Relaxed structures: I41/amd WB(001) on I41/amd MoB(001)

1 cell of WB(001) on 1 of MoB(001), with [010] along [010]; the film is strained by −0.3% and −0.3% in the plane and +0.4% along its normal. The learned potential PET-MAD placed the film on the substrate, for up to three pairs of terminations. DFT then relaxed up to 6 Å on each side of the interface, with the rest of the substrate held and the rest of the film rigid, and the same atoms of each slab alone.

The interface (12 B, 6 Mo and 6 W atoms), relaxed in r2SCAN+rVV10:
24
Lattice="3.115 0 0 0 3.115 0 0 0 38.4" pbc="T T F"
B 1.558 0.004 7.323
Mo 3.115 1.559 7.652
Mo 1.557 0 9.553
B 3.113 1.557 10.185
B 1.556 1.558 11.257
Mo 3.114 0.002 11.956
Mo 1.556 1.559 13.723
B 3.114 0.001 14.443
B 3.114 1.558 15.452
Mo 1.556 0.001 16.16
Mo 3.114 1.558 17.961
B 1.557 0 18.666
B 1.557 1.557 19.688
W 3.114 0 20.399
W 1.557 1.557 22.177
B 3.114 3.115 22.881
B 3.114 1.557 23.911
W 1.556 3.115 24.617
W 3.114 1.557 26.391
B 1.558 3.114 27.091
B 0.001 3.113 28.177
W 1.558 1.557 28.812
W 0 3.114 30.635
B 1.559 1.556 31.121

The slab of I41/amd MoB(001) alone (6 B and 6 Mo atoms), relaxed in r2SCAN+rVV10:
12
Lattice="3.115 0 0 0 3.115 0 0 0 25.6" pbc="T T F"
B 1.558 0.004 7.269
Mo 3.115 1.559 7.598
Mo 1.557 0 9.499
B 3.113 1.557 10.13
B 1.556 1.558 11.202
Mo 3.114 0.002 11.901
Mo 1.556 1.559 13.684
B 3.114 0.002 14.386
B 3.114 1.559 15.435
Mo 1.556 0.002 16.106
Mo 3.114 1.559 17.955
B 1.556 0.001 18.374

The strained slab of I41/amd WB(001) alone (6 B and 6 W atoms), relaxed in r2SCAN+rVV10:
12
Lattice="3.115 0 0 0 3.115 0 0 0 25.6" pbc="T T F"
B 1.556 1.556 7.188
W 3.113 3.114 7.653
W 1.555 1.556 9.482
B 3.113 3.114 10.144
B 3.113 1.556 11.21
W 1.555 3.114 11.897
W 3.113 1.556 13.686
B 1.557 3.113 14.386
B 0 3.112 15.472
W 1.556 1.556 16.107
W 3.114 3.113 17.93
B 1.557 1.555 18.416
